Relaxed structures from a DFT study of interstitial B at the coincidence interface of C54 TiSi2(001) with bcc Ta(110)

They can include metastable forms and reference structures, such as a clean host or a free molecule. Learned potentials proposed many of the starting structures, and made any amorphous part.

A periodic cell (BSi72Ta60Ti36), relaxed in r2SCAN with the first 33 atoms held:
169
Lattice="7.1153 4.1324 0 -7.2 12.3972 0 -0.6965 -0.1469 22.2986" pbc="T T T"
Ta 2.035 4.507 18.835
Ta 0.564 1.54 19.219
Ta -2.115 6.433 19.221
Ta 0.659 7.025 19.24
Ta 3.507 7.469 19.218
Ta -0.79 9.544 19.167
Ta -2.353 11.867 19.162
Ta -3.794 14.383 19.241
Ta -1.022 14.981 19.207
Ta -0.773 4.052 19.287
Ta 4.842 4.965 19.277
Ta -3.633 8.828 19.296
Ta 0.491 12.584 19.294
Ta 2.095 10.055 19.424
Ta -5.242 11.346 19.424
Si 4.44 3.232 21.324
Si -0.367 5.791 21.334
Si -2.848 10.268 21.32
Si -0.292 11.151 21.319
Si 2.057 1.671 21.457
Si -0.278 2.968 21.527
Ti 2.036 4.512 21.451
Si 4.355 6.055 21.519
Si -3.042 7.256 21.472
Si 2.013 7.353 21.452
Si -0.079 14.169 21.454
Ti -0.282 0.277 21.595
Ti -2.762 4.611 21.595
Ti -0.439 8.493 21.567
Ti -2.695 12.928 21.564
Ti -5.122 8.642 21.68
Si 1.973 9.988 21.915
Si -5.097 11.433 21.916
Si 3.993 4.023 1.296
Si 1.5 5.35 1.29
Ti -0.845 6.734 1.327
Ti -0.856 15.043 1.31
Ti 1.591 2.602 1.386
Si -0.759 3.99 1.374
Si 6.254 5.388 1.367
Ti 3.904 6.776 1.389
Si 1.546 8.144 1.371
Si -0.912 9.474 1.367
Si -0.785 12.301 1.351
Si -3.255 13.634 1.376
Si -3.189 8.147 1.482
Si 3.92 9.489 1.519
Ti -3.142 10.868 1.524
Ti 1.444 10.907 1.52
Si -5.62 12.297 1.511
Si 1.482 13.623 1.468
Ti -0.823 2.631 3.535
Ti 3.951 2.648 3.507
Si 1.603 4.037 3.482
Si 6.362 4.025 3.496
Si -0.878 5.365 3.523
Si 3.883 5.355 3.491
Ti 1.546 6.739 3.482
Si -0.806 8.158 3.507
Ti -0.831 10.903 3.525
Si -0.872 13.652 3.486
Si 1.542 1.269 3.567
Ti -3.196 6.754 3.609
Si 3.956 8.14 3.586
Si -3.221 9.484 3.628
Si 1.513 9.464 3.567
Ti -5.575 10.892 3.584
Si -3.181 12.316 3.564
Si 1.581 12.297 3.599
Si 2.727 3.341 5.643
Ti 0.377 4.693 5.625
Ti 5.133 4.734 5.623
Si 2.77 6.116 5.633
Si 0.346 7.473 5.601
Si -6.819 11.614 5.645
Si -2.014 14.336 5.613
Si 0.419 1.999 5.669
Si -2.045 3.328 5.715
Si -4.404 7.472 5.707
Ti 2.737 8.844 5.716
Si -4.337 10.25 5.698
Si 0.404 10.265 5.654
Si -2.042 11.589 5.696
Ti -4.407 12.992 5.661
Ti 0.351 13.003 5.668
Si -1.942 6.085 5.772
Ti -1.983 8.827 5.752
Si 0.325 6.133 7.612
Si 5.238 3.283 7.659
Ti 0.395 0.603 7.779
Si 2.817 2.008 7.773
Ti 2.603 4.747 7.796
Si 5.11 6.08 7.799
Si 2.629 7.395 7.844
Ti -4.241 8.855 7.827
Ti 0.415 8.901 7.76
Si 2.789 10.3 7.822
Si -4.375 11.617 7.778
Si 0.363 11.624 7.802
Si 0.432 14.415 7.761
Si 0.247 3.335 7.856
Si -1.872 10.288 7.871
Ti -1.988 13.019 7.852
Ti -2.1 4.697 8.004
Si -1.965 7.397 8.031
Si 4.048 3.914 9.572
Ti 0.73 7.071 9.836
Si -5.541 9.572 9.778
Si -5.545 12.419 9.82
Ti 1.53 2.488 9.877
Si 2.818 8.89 9.859
Ti -3.103 11.117 9.943
Ti 1.535 11.076 9.94
Ti -0.805 15.013 9.895
Ti 3.889 6.591 9.973
Si -0.931 1.11 10.056
Si -0.604 9.417 10.132
Si -0.601 12.408 10.117
Si -3.234 13.825 10.102
Si -0.835 3.859 10.201
Si -3.323 8.415 10.237
Si -1.815 6.193 10.277
Si 1.957 4.851 10.464
B -5.211 11.03 11.128
Ta 4.162 3.532 12.074
Ta -2.85 4.779 12.212
Ta -0.065 5.507 12.237
Ta -1.454 7.899 12.215
Ta 1.348 8.58 12.151
Ta -7.209 12.262 12.248
Ta -1.421 2.383 12.287
Ta -4.335 7.165 12.317
Ta -0.323 10.872 12.274
Ta -4.475 12.907 12.256
Ta -1.761 13.341 12.291
Ta 1.018 13.559 12.34
Ta 1.352 3.089 12.448
Ta -3.223 10.183 12.403
Ta 2.779 6.124 12.482
Ta 0.61 1.381 14.606
Ta -0.768 3.953 14.606
Ta 2.076 4.502 14.616
Ta 4.905 5.019 14.557
Ta -2.221 6.404 14.579
Ta 0.621 7.013 14.57
Ta 3.532 7.59 14.634
Ta -0.886 9.407 14.616
Ta 1.977 9.959 14.627
Ta -2.401 11.863 14.633
Ta -3.74 14.389 14.573
Ta -0.93 14.895 14.596
Ta -3.779 8.824 14.655
Ta -5.221 11.284 14.683
Ta 0.463 12.363 14.699
Ta -1.503 2.421 16.919
Ta 1.301 2.911 16.852
Ta 4.184 3.505 16.865
Ta -2.913 4.925 16.908
Ta -0.097 5.491 16.884
Ta 2.805 6.072 16.855
Ta -1.528 7.925 16.889
Ta 1.34 8.539 16.919
Ta -3.067 10.375 16.919
Ta -0.162 10.96 16.93
Ta -7.315 12.309 16.895
Ta -4.487 12.829 16.936
Ta -1.65 13.432 16.89
Ta -4.42 7.36 16.973
Ta -5.886 9.835 16.982

A slab (BSi72Ta60Ti36), relaxed in r2SCAN with the first 33 atoms held:
169
Lattice="7.1153 4.1324 0 -7.2 12.3972 0 0 0 33.49" pbc="T T F"
Ta 2.035 4.507 12.971
Ta -0.79 9.544 13.303
Ta -2.353 11.867 13.297
Ta -1.022 14.981 13.343
Ta 0.564 1.54 13.354
Ta 3.406 1.986 13.377
Ta -0.773 4.052 13.422
Ta 4.842 4.965 13.412
Ta -2.115 6.433 13.356
Ta 0.659 7.025 13.376
Ta 3.507 7.469 13.354
Ta -3.633 8.828 13.431
Ta 0.491 12.584 13.43
Ta 2.095 10.055 13.56
Ta -5.242 11.346 13.56
Si 4.44 3.232 15.46
Si -0.367 5.791 15.47
Si -2.848 10.268 15.456
Si -0.292 11.151 15.455
Si 2.057 1.671 15.593
Ti 2.036 4.512 15.587
Si -3.042 7.256 15.608
Si 2.013 7.353 15.588
Si -0.079 14.169 15.589
Si -0.278 2.968 15.663
Ti 6.833 4.409 15.73
Si 4.355 6.055 15.655
Ti -0.439 8.493 15.702
Ti 4.353 8.743 15.731
Ti -2.695 12.928 15.699
Ti 1.993 12.774 15.815
Si 1.973 9.988 16.05
Si -5.097 11.433 16.051
B 4.884 5.043 5.931
Ta -1.388 2.812 6.45
Ta 4.02 3.148 6.446
Ta 1.312 2.952 6.488
Ta 6.902 4.089 6.481
Ta -0.089 5.543 6.501
Ta 2.862 6.007 6.471
Ta -1.55 7.996 6.531
Ta 1.309 8.543 6.517
Ta 4.124 9.225 6.513
Ta -2.99 10.378 6.545
Ta -0.136 10.964 6.545
Ta 2.706 11.554 6.544
Ta -4.45 12.815 6.518
Ta -1.532 13.312 6.524
Ta 1.282 13.976 6.526
Ta 4.881 5.046 8.564
Ta 0.581 1.461 8.705
Ta 2.057 4.494 8.663
Ta 0.647 7.018 8.704
Ta 3.495 7.585 8.691
Ta -5.191 11.355 8.749
Ta -0.931 14.93 8.713
Ta -0.771 4.036 8.773
Ta -2.218 6.48 8.772
Ta -3.701 8.91 8.799
Ta -0.823 9.47 8.775
Ta 2.03 10.036 8.78
Ta -2.316 11.893 8.776
Ta 0.557 12.491 8.782
Ta -3.782 14.321 8.787
Ta 1.28 2.92 10.993
Ta 4.166 3.532 10.997
Ta 6.967 4.084 11.021
Ta -0.078 5.503 11.019
Ta 2.82 6.079 10.968
Ta 5.587 6.565 11.032
Ta 4.191 9.066 11.047
Ta -1.616 13.462 11.038
Ta -1.53 7.948 11.058
Ta 1.345 8.55 11.074
Ta -3.014 10.408 11.078
Ta -0.123 10.991 11.073
Ta 2.706 11.528 11.121
Ta -4.492 12.837 11.073
Ta 1.26 14.019 11.111
Si 3.285 3.851 17.742
Si 0.79 5.179 17.742
Ti 0.88 2.433 17.832
Si -1.467 3.816 17.815
Si 5.543 5.213 17.807
Ti -1.559 6.551 17.763
Ti 3.196 6.596 17.83
Si 0.838 7.954 17.815
Si -1.628 9.283 17.81
Si -1.504 12.128 17.797
Si -3.969 13.463 17.814
Ti -1.57 14.868 17.751
Si -3.901 7.97 17.906
Si -6.333 12.123 17.946
Si 0.767 13.449 17.895
Si 3.203 9.301 17.95
Ti -3.856 10.692 17.954
Ti 0.724 10.724 17.951
Si 5.644 3.848 19.942
Si 3.172 5.167 19.947
Si -1.502 7.95 19.948
Si -1.617 13.471 19.931
Si 0.832 1.084 20.007
Ti 3.227 2.469 19.956
Si 0.888 3.865 19.956
Si -1.583 5.17 19.96
Ti 0.839 6.558 19.961
Ti 5.586 6.58 19.977
Si 3.246 7.952 20.019
Si -3.963 9.302 20.042
Si 0.79 9.275 20.001
Ti -1.562 10.709 19.968
Ti 3.194 10.705 20.023
Si -3.914 12.138 20.004
Si 0.838 12.113 20.022
Ti 0.809 14.841 20.015
Si -0.3 1.787 22.099
Si 2.004 3.153 22.115
Ti -0.341 4.525 22.121
Ti 4.418 4.516 22.09
Si -2.67 5.899 22.139
Si 2.074 5.907 22.128
Si -0.387 7.232 22.125
Si 4.368 7.246 22.142
Ti -2.723 8.623 22.13
Ti 2.007 8.632 22.133
Si -5.083 10.038 22.13
Si -0.347 10.018 22.102
Si -2.793 11.384 22.106
Si 1.957 11.402 22.102
Ti -5.152 12.781 22.118
Ti -0.397 12.786 22.095
Si -2.742 14.175 22.083
Si -0.446 15.508 22.086
Si -0.323 3.122 24.247
Si 4.372 3.111 24.221
Ti 6.818 4.483 24.203
Si -2.929 7.253 24.248
Si 2.054 10.09 24.223
Si -0.39 11.396 24.216
Ti -2.755 12.787 24.245
Ti 1.995 12.781 24.245
Si -0.329 14.168 24.23
Si 2.083 1.778 24.251
Ti 2.025 4.542 24.343
Si -0.265 5.912 24.262
Si 4.471 5.87 24.253
Si 1.999 7.249 24.294
Ti 4.362 8.621 24.344
Ti -0.291 8.675 24.261
Si -2.698 10.008 24.279
Si -5.158 11.384 24.274
Si -1.834 6.253 26.087
Si -1.456 3.492 26.348
Si 2.458 8.847 26.268
Si -1.453 12.041 26.311
Ti -1.603 14.761 26.339
Ti 0.822 2.341 26.404
Si 3.309 3.681 26.447
Si 5.623 5.029 26.374
Ti 3.285 6.413 26.407
Ti 0.501 7.135 26.402
Si -1.586 9.446 26.423
Ti -3.901 10.703 26.391
Ti 0.792 10.736 26.374
Si -6.345 12.018 26.384
Si -4.055 13.464 26.356
Si 0.786 13.49 26.409
Si -4.219 8.123 26.622
Si 1.319 4.761 27.003

A slab (BSi72Ta60Ti36), relaxed in r2SCAN with the first 33 atoms held:
169
Lattice="7.1153 4.1324 0 -7.2 12.3972 0 0 0 33.49" pbc="T T F"
Ta 2.035 4.507 12.971
Ta -0.79 9.544 13.303
Ta -2.353 11.867 13.297
Ta -1.022 14.981 13.343
Ta 0.564 1.54 13.354
Ta 3.406 1.986 13.377
Ta -0.773 4.052 13.422
Ta 4.842 4.965 13.412
Ta -2.115 6.433 13.356
Ta 0.659 7.025 13.376
Ta 3.507 7.469 13.354
Ta -3.633 8.828 13.431
Ta 0.491 12.584 13.43
Ta 2.095 10.055 13.56
Ta -5.242 11.346 13.56
Si 4.44 3.232 15.46
Si -0.367 5.791 15.47
Si -2.848 10.268 15.456
Si -0.292 11.151 15.455
Si 2.057 1.671 15.593
Ti 2.036 4.512 15.587
Si -3.042 7.256 15.608
Si 2.013 7.353 15.588
Si -0.079 14.169 15.589
Si -0.278 2.968 15.663
Ti 6.833 4.409 15.73
Si 4.355 6.055 15.655
Ti -0.439 8.493 15.702
Ti 4.353 8.743 15.731
Ti -2.695 12.928 15.699
Ti 1.993 12.774 15.815
Si 1.973 9.988 16.05
Si -5.097 11.433 16.051
Ta 1.315 2.972 6.507
Ta 4.163 3.527 6.511
Ta -0.099 5.486 6.513
Ta 2.75 6.041 6.507
Ta 5.59 6.573 6.518
Ta -1.557 7.956 6.532
Ta 1.312 8.522 6.531
Ta 4.16 9.089 6.517
Ta -2.995 10.424 6.543
Ta -0.142 10.983 6.543
Ta 2.704 11.54 6.54
Ta -4.447 12.887 6.529
Ta -1.579 13.453 6.53
Ta 1.275 14.002 6.538
Ta -0.18 16.454 6.515
Ta 0.606 1.457 8.719
Ta -0.817 3.963 8.709
Ta 2.033 4.507 8.686
Ta 4.882 5.051 8.707
Ta -2.239 6.445 8.746
Ta 0.606 7.007 8.72
Ta 3.459 7.557 8.721
Ta -0.834 9.474 8.749
Ta -2.303 11.934 8.747
Ta -3.742 14.402 8.717
Ta -0.898 14.964 8.743
Ta -3.698 8.911 8.771
Ta 2.022 10.036 8.766
Ta -5.159 11.373 8.764
Ta 0.561 12.497 8.77
Ta 1.278 2.922 10.995
Ta 4.162 3.523 11.012
Ta 6.998 4.079 11.043
Ta -0.098 5.489 11.017
Ta 2.788 6.09 10.993
Ta 5.591 6.575 11.049
Ta -1.533 7.944 11.042
Ta 4.183 9.068 11.049
Ta -1.605 13.463 11.036
Ta 1.333 8.558 11.071
Ta -3.012 10.414 11.061
Ta -0.126 10.994 11.063
Ta 2.705 11.528 11.11
Ta -4.469 12.851 11.069
Ta 1.272 14.013 11.108
Si 3.285 3.856 17.743
Si 0.789 5.176 17.74
Ti 0.881 2.435 17.838
Si -1.467 3.813 17.819
Si 5.541 5.214 17.811
Ti -1.559 6.549 17.766
Ti 3.194 6.594 17.83
Si 0.836 7.953 17.809
Si -1.629 9.281 17.8
Si -1.5 12.131 17.785
Si -3.966 13.465 17.809
Ti -1.568 14.871 17.751
Si -3.902 7.968 17.908
Ti 0.726 10.728 17.95
Si -6.331 12.125 17.95
Si 0.769 13.448 17.901
Si 3.204 9.302 17.951
Ti -3.854 10.69 17.951
Ti 3.221 2.473 19.947
Si 5.641 3.85 19.947
Ti 0.84 6.556 19.948
Si -1.503 7.954 19.946
Ti -1.557 10.713 19.944
Si -1.613 13.471 19.926
Si 0.824 1.087 20.017
Si 0.885 3.869 19.97
Si -1.577 5.165 19.974
Si 3.164 5.171 19.953
Ti 5.584 6.576 19.986
Si 3.247 7.951 20.018
Si -3.954 9.299 20.044
Si 0.789 9.272 19.988
Ti 3.193 10.702 20.028
Si -3.916 12.139 19.991
Si 0.851 12.11 20.03
Ti 0.808 14.843 20.023
Si -0.302 1.785 22.131
Si 1.998 3.139 22.119
Ti 4.409 4.522 22.096
Si -2.674 5.878 22.148
Si 2.043 5.92 22.142
Si -0.39 7.214 22.095
Si 4.357 7.251 22.142
Ti -2.723 8.606 22.145
Ti 1.999 8.634 22.125
Si -5.089 10.021 22.122
Si -0.346 10.04 22.069
Si -2.782 11.379 22.07
Si 1.964 11.374 22.128
Ti -5.134 12.784 22.111
Ti -0.398 12.796 22.096
Si -2.739 14.197 22.054
Si -0.442 15.531 22.104
Ti -0.345 4.526 22.164
Si 4.375 3.111 24.228
Ti -0.339 8.691 24.172
Si -2.691 10.036 24.241
Si -5.114 11.365 24.243
Si -0.429 11.408 24.23
Ti -2.741 12.802 24.167
Ti 2.001 12.769 24.237
Si -0.331 14.177 24.234
Si 2.128 1.758 24.259
Si -0.348 3.112 24.307
Ti 1.993 4.529 24.324
Ti 6.834 4.485 24.253
Si 4.447 5.876 24.253
Si -0.399 5.965 24.313
Si -2.875 7.2 24.316
Si 1.952 7.297 24.305
Si 2.029 10.051 24.271
Ti 4.345 8.619 24.361
Ti 0.374 7.23 26.349
Si -1.581 9.329 26.347
Si -1.613 12.09 26.324
Ti 0.902 2.299 26.376
Si 3.31 3.743 26.45
Si 5.534 5.055 26.378
Si -2.017 6.211 26.42
Ti 3.25 6.51 26.394
Ti -3.883 10.617 26.385
Ti 0.733 10.783 26.387
Si -6.174 11.958 26.356
Si -3.868 13.358 26.386
Si 0.786 13.49 26.371
Ti -1.559 14.826 26.354
Si -4.044 7.975 26.503
Si 2.369 8.89 26.462
Si -1.332 3.322 26.602
B 4.267 8.574 26.805
Si 1.271 4.794 26.935

A slab (BSi72Ta60Ti36), relaxed in r2SCAN with the first 33 atoms held:
169
Lattice="7.1153 4.1324 0 -7.2 12.3972 0 0 0 33.49" pbc="T T F"
Ta 2.035 4.507 12.971
Ta -0.79 9.544 13.303
Ta -2.353 11.867 13.297
Ta -1.022 14.981 13.343
Ta 0.564 1.54 13.354
Ta 3.406 1.986 13.377
Ta -0.773 4.052 13.422
Ta 4.842 4.965 13.412
Ta -2.115 6.433 13.356
Ta 0.659 7.025 13.376
Ta 3.507 7.469 13.354
Ta -3.633 8.828 13.431
Ta 0.491 12.584 13.43
Ta 2.095 10.055 13.56
Ta -5.242 11.346 13.56
Si 4.44 3.232 15.46
Si -0.367 5.791 15.47
Si -2.848 10.268 15.456
Si -0.292 11.151 15.455
Si 2.057 1.671 15.593
Ti 2.036 4.512 15.587
Si -3.042 7.256 15.608
Si 2.013 7.353 15.588
Si -0.079 14.169 15.589
Si -0.278 2.968 15.663
Ti 6.833 4.409 15.73
Si 4.355 6.055 15.655
Ti -0.439 8.493 15.702
Ti 4.353 8.743 15.731
Ti -2.695 12.928 15.699
Ti 1.993 12.774 15.815
Si 1.973 9.988 16.05
Si -5.097 11.433 16.051
Ta 1.314 2.973 6.508
Ta 4.163 3.528 6.512
Ta -0.099 5.486 6.514
Ta 2.75 6.041 6.508
Ta 5.589 6.573 6.519
Ta -1.557 7.956 6.533
Ta 1.311 8.522 6.532
Ta 4.16 9.089 6.517
Ta -2.995 10.424 6.543
Ta -0.142 10.984 6.543
Ta 2.704 11.54 6.54
Ta -4.448 12.887 6.53
Ta -1.579 13.453 6.531
Ta 1.275 14.002 6.539
Ta -0.18 16.454 6.515
Ta 0.605 1.457 8.72
Ta -0.818 3.963 8.71
Ta 2.032 4.507 8.686
Ta 4.882 5.051 8.708
Ta -2.239 6.445 8.747
Ta 0.606 7.007 8.721
Ta 3.459 7.557 8.722
Ta -0.834 9.474 8.75
Ta -2.303 11.934 8.748
Ta -3.742 14.402 8.718
Ta -0.898 14.964 8.743
Ta -3.698 8.911 8.772
Ta 2.022 10.036 8.767
Ta -5.159 11.373 8.765
Ta 0.561 12.497 8.771
Ta 1.278 2.923 10.995
Ta 4.162 3.523 11.012
Ta 6.998 4.079 11.043
Ta -0.098 5.489 11.017
Ta 2.787 6.09 10.993
Ta 5.591 6.575 11.049
Ta -1.533 7.944 11.043
Ta 4.183 9.068 11.049
Ta -1.604 13.463 11.037
Ta 1.333 8.558 11.071
Ta -3.012 10.414 11.062
Ta -0.126 10.994 11.063
Ta 2.705 11.528 11.111
Ta -4.469 12.851 11.069
Ta 1.272 14.013 11.109
Si 3.283 3.846 17.743
Si 0.79 5.172 17.739
Ti 0.877 2.43 17.838
Si -1.467 3.815 17.814
Si 5.541 5.207 17.808
Ti -1.555 6.553 17.76
Ti 3.195 6.593 17.828
Si 0.837 7.957 17.809
Si -1.627 9.293 17.805
Si -1.502 12.133 17.798
Si -3.971 13.462 17.817
Ti -1.572 14.867 17.751
Si -3.894 7.979 17.903
Si 3.206 9.304 17.946
Ti 0.728 10.731 17.949
Si 0.764 13.454 17.898
Ti -3.856 10.697 17.958
Si -6.331 12.118 17.953
Si 5.642 3.843 19.944
Si 3.17 5.16 19.942
Ti 0.842 6.558 19.946
Si -1.504 7.961 19.939
Si -1.621 13.472 19.937
Si 0.828 1.081 20.017
Ti 3.225 2.467 19.962
Si 0.881 3.865 19.965
Si -1.572 5.167 19.955
Ti 5.583 6.575 19.974
Si 3.251 7.952 20.007
Si -3.969 9.308 20.047
Si 0.793 9.278 19.992
Ti -1.561 10.717 19.969
Ti 3.193 10.711 20.014
Si -3.914 12.139 20.016
Si 0.841 12.117 20.021
Ti 0.813 14.836 20.034
Si -0.313 1.782 22.109
Si 1.99 3.14 22.111
Ti -0.353 4.53 22.145
Ti 4.401 4.502 22.091
Si -2.686 5.895 22.11
Si 2.063 5.897 22.116
Si -0.388 7.238 22.089
Si 4.361 7.228 22.134
Ti -2.711 8.645 22.123
Ti 2.018 8.625 22.113
Si -0.326 10.046 22.082
Si -2.798 11.39 22.121
Si 2.004 11.451 22.109
Ti -5.162 12.768 22.134
Ti -0.389 12.789 22.097
Si -2.75 14.163 22.1
Si -0.457 15.502 22.093
Si -5.07 10.034 22.173
Si 1.989 10.086 24.118
Si 4.338 3.114 24.232
Ti 6.787 4.473 24.215
Si -2.614 7.237 24.18
Ti -0.263 8.712 24.222
Si -0.382 11.428 24.228
Si -0.344 14.159 24.226
Si 2.035 1.777 24.251
Si -0.397 3.11 24.266
Ti 1.977 4.529 24.321
Si 4.439 5.859 24.256
Si -0.384 5.97 24.294
Si 1.974 7.235 24.283
Ti 4.342 8.628 24.304
Si -2.652 10.018 24.302
Si -5.171 11.386 24.318
Ti 2.096 12.745 24.327
Ti -2.762 12.783 24.293
B 3.264 10.716 25.715
Si -1.824 5.937 26.33
Si 2.445 8.758 26.279
Ti 0.89 10.748 26.341
Ti -1.651 14.728 26.325
Ti 0.764 2.353 26.4
Si -1.574 3.499 26.398
Si 3.228 3.667 26.438
Si 5.586 5.004 26.381
Ti 3.216 6.369 26.404
Ti 0.369 7.242 26.398
Si -1.496 9.47 26.437
Ti -3.857 10.735 26.392
Si -6.415 12.046 26.439
Si -1.396 12.005 26.36
Si -4.15 13.484 26.365
Si 0.712 13.497 26.389
Si -4.35 8.306 26.933
Si 1.218 4.785 26.973

A slab (BSi72Ta60Ti36), relaxed in r2SCAN with the first 33 atoms held:
169
Lattice="7.1153 4.1324 0 -7.2 12.3972 0 0 0 33.49" pbc="T T F"
Ta 2.035 4.507 12.971
Ta -0.79 9.544 13.303
Ta -2.353 11.867 13.297
Ta -1.022 14.981 13.343
Ta 0.564 1.54 13.354
Ta 3.406 1.986 13.377
Ta -0.773 4.052 13.422
Ta 4.842 4.965 13.412
Ta -2.115 6.433 13.356
Ta 0.659 7.025 13.376
Ta 3.507 7.469 13.354
Ta -3.633 8.828 13.431
Ta 0.491 12.584 13.43
Ta 2.095 10.055 13.56
Ta -5.242 11.346 13.56
Si 4.44 3.232 15.46
Si -0.367 5.791 15.47
Si -2.848 10.268 15.456
Si -0.292 11.151 15.455
Si 2.057 1.671 15.593
Ti 2.036 4.512 15.587
Si -3.042 7.256 15.608
Si 2.013 7.353 15.588
Si -0.079 14.169 15.589
Si -0.278 2.968 15.663
Ti 6.833 4.409 15.73
Si 4.355 6.055 15.655
Ti -0.439 8.493 15.702
Ti 4.353 8.743 15.731
Ti -2.695 12.928 15.699
Ti 1.993 12.774 15.815
Si 1.973 9.988 16.05
Si -5.097 11.433 16.051
B 0.556 12.494 5.986
Ta 1.3 3.015 6.506
Ta 4.136 3.546 6.494
Ta 6.95 4.194 6.502
Ta -0.095 5.443 6.515
Ta 2.751 6.028 6.511
Ta 5.588 6.587 6.519
Ta -1.579 7.885 6.519
Ta 1.361 8.374 6.524
Ta 4.17 9.065 6.499
Ta -5.697 10.257 6.475
Ta -2.993 10.428 6.519
Ta -0.287 10.59 6.478
Ta 2.59 11.565 6.514
Ta -4.437 12.961 6.51
Ta -1.475 13.428 6.506
Ta 0.557 12.498 8.627
Ta 0.614 1.494 8.741
Ta -0.826 3.963 8.734
Ta 2.033 4.503 8.71
Ta 4.881 5.052 8.717
Ta -2.278 6.43 8.732
Ta 0.591 6.968 8.749
Ta 3.454 7.556 8.734
Ta 1.985 10.002 8.738
Ta -2.278 11.926 8.728
Ta -3.711 14.415 8.704
Ta -0.871 14.995 8.713
Ta -3.729 8.921 8.752
Ta -0.882 9.392 8.819
Ta -5.118 11.455 8.833
Ta 1.28 2.925 11.007
Ta 4.171 3.517 11.016
Ta 7.004 4.076 11.042
Ta -0.102 5.482 11.03
Ta 2.788 6.086 11.001
Ta -1.553 7.935 11.048
Ta -0.124 11.003 11.043
Ta -1.575 13.455 11.013
Ta 5.589 6.577 11.058
Ta 1.323 8.559 11.071
Ta 4.171 9.073 11.053
Ta -3.015 10.413 11.057
Ta 2.678 11.534 11.091
Ta -4.449 12.866 11.073
Ta 1.266 14.002 11.092
Si 3.285 3.852 17.741
Si 0.791 5.18 17.741
Ti 0.881 2.434 17.832
Si -1.466 3.817 17.815
Si 5.543 5.214 17.807
Ti -1.559 6.552 17.764
Ti 3.196 6.597 17.831
Si 0.837 7.955 17.816
Si -1.629 9.284 17.808
Si -1.504 12.128 17.796
Si -3.968 13.464 17.815
Ti -1.569 14.868 17.751
Si -3.9 7.971 17.906
Si -6.333 12.124 17.946
Si 0.768 13.449 17.896
Si 3.203 9.302 17.95
Ti -3.856 10.693 17.955
Ti 0.725 10.724 17.951
Si 5.645 3.849 19.942
Si 3.173 5.168 19.947
Si -1.502 7.951 19.948
Si -1.617 13.471 19.931
Si 0.833 1.085 20.007
Ti 3.228 2.47 19.956
Si 0.889 3.865 19.956
Si -1.582 5.171 19.96
Ti 0.84 6.558 19.961
Ti 5.587 6.581 19.977
Si 3.246 7.953 20.019
Si -3.962 9.303 20.042
Si 0.791 9.276 20.001
Ti -1.562 10.71 19.968
Ti 3.195 10.706 20.023
Si -3.913 12.139 20.004
Si 0.839 12.113 20.023
Ti 0.81 14.842 20.015
Si -0.3 1.787 22.099
Si 2.005 3.154 22.115
Ti -0.34 4.526 22.121
Ti 4.419 4.517 22.09
Si -2.67 5.899 22.139
Si 2.075 5.908 22.128
Si -0.387 7.233 22.125
Si 4.369 7.247 22.142
Ti -2.722 8.623 22.13
Ti 2.007 8.633 22.133
Si -5.082 10.038 22.13
Si -0.346 10.019 22.102
Si -2.792 11.385 22.107
Si 1.958 11.402 22.102
Ti -5.151 12.782 22.119
Ti -0.396 12.787 22.095
Si -2.741 14.175 22.084
Si -0.445 15.509 22.087
Si -0.323 3.123 24.247
Si 4.373 3.111 24.221
Ti 6.819 4.483 24.203
Si -2.928 7.253 24.248
Si 2.055 10.091 24.223
Si -0.389 11.396 24.216
Ti -2.754 12.788 24.245
Ti 1.996 12.782 24.245
Si -0.328 14.168 24.23
Si 2.083 1.778 24.251
Ti 2.026 4.542 24.342
Si -0.264 5.913 24.262
Si 4.471 5.871 24.253
Si 2 7.25 24.293
Ti 4.363 8.621 24.344
Ti -0.29 8.675 24.261
Si -2.697 10.008 24.279
Si -5.157 11.385 24.274
Si -1.833 6.252 26.088
Si -1.455 3.495 26.348
Si 2.459 8.848 26.267
Si -1.452 12.041 26.311
Ti -1.602 14.762 26.338
Ti 0.823 2.342 26.404
Si 3.309 3.682 26.447
Si 5.623 5.03 26.373
Ti 3.286 6.414 26.407
Ti 0.501 7.137 26.402
Si -1.585 9.445 26.423
Ti -3.9 10.703 26.391
Ti 0.792 10.736 26.374
Si -6.342 12.018 26.384
Si -4.055 13.465 26.356
Si 0.787 13.49 26.41
Si -4.218 8.123 26.622
Si 1.319 4.762 27.002
